Crystal record: HfV6P4 (P-6m2)

HfV6P4 was modelled from HfCr6P4 (P-6m2; itself a constructed crystal) by replacing Cr by V.

We optimised the atoms and lattice with plane-wave r2SCAN in our DFT code, keeping the symmetry. We then ran LDA (GPAW) on the result. For comparison we relaxed it with PBEsol (our DFT code) and the machine-learned potential MACE-MPA-0.

Computing times, on virtual CPUs of a shared AMD EPYC server
Method | k-points | One run
r2SCAN (our DFT code) | 5×5×10 | 48 s on 1 CPU
PBEsol (our DFT code) | 5×5×10 | 31 s on 1 CPU
LDA (GPAW) | 5×5×10 | not given
r2SCAN (our DFT code, second run) | 5×5×10 | 33 s on 1 CPU
MACE-MPA-0 | n/a | under 1 s on 1 CPU
PBEsol+DMFT (w2dynamics) | 10×6×6 | not given
One run is the wall time to compute the 11-atom cell from scratch, at fixed geometry with those k-points, plus any analysis of its bands, orbitals and charges, which differs between methods. DMFT's k-points and times are for primitive cells, which can have fewer atoms, and one run covers its bands and all the iterations of its loop.

The formation energy's elemental references include orthorhombic P. The density of states is a broadened average over interpolated bands, and can be 20% or more from the value at the Fermi level itself.

Property | r2SCAN | PBEsol | MACE-MPA-0 | LDA
Formation energy (eV/atom) | −0.922 | −0.930 | −0.896 | n/a
Volume per atom (Å³) | 13.43 | 13.17 | 13.49 | n/a
Bulk modulus (GPa) | 204 | 210 | 224 | n/a
Density of states within 0.4 eV of E_F (states/eV per atom) | 0.79 | 0.85 | n/a | 0.88
Shear modulus (GPa) | 74 | 71 | 111 | n/a
Debye temperature from elasticity (K) | 462 | 454 | 564 | n/a
Highest phonon at Γ (cm⁻¹) | n/a | 507 | 476 | n/a

It has no band gap in r2SCAN, and the states at the Fermi level are mainly V d. Dynamical mean-field theory (PBEsol+DMFT in w2dynamics; U = 4.9 eV and J = 0.64 eV on V d; a static U of 2 eV on P p) describes the paramagnet at 600 K. Such results depend on U and J, and some true Mott insulators stay metals. The paramagnet is a Fermi liquid. It has a mass enhancement of 1.3 and no large unscreened d moment.

At 0 K, PBEsol finds no imaginary vibration at the zone centre.

The crystal is hexagonal (P-6m2). Its primitive cell in extended XYZ format, in Å:
11
Lattice="7.2353 0 0 -3.6176 6.2659 0 0 0 3.2598" pbc="T T T"
P 0 4.177 0
P 5.293 1.121 1.63
P 1.942 1.121 1.63
P 3.618 4.023 1.63
V 2.146 2.939 0
V 5.09 2.939 0
V 3.618 0.389 0
V -1.422 4.999 1.63
V 1.422 4.999 1.63
V 0 2.535 1.63
Hf 0 0 0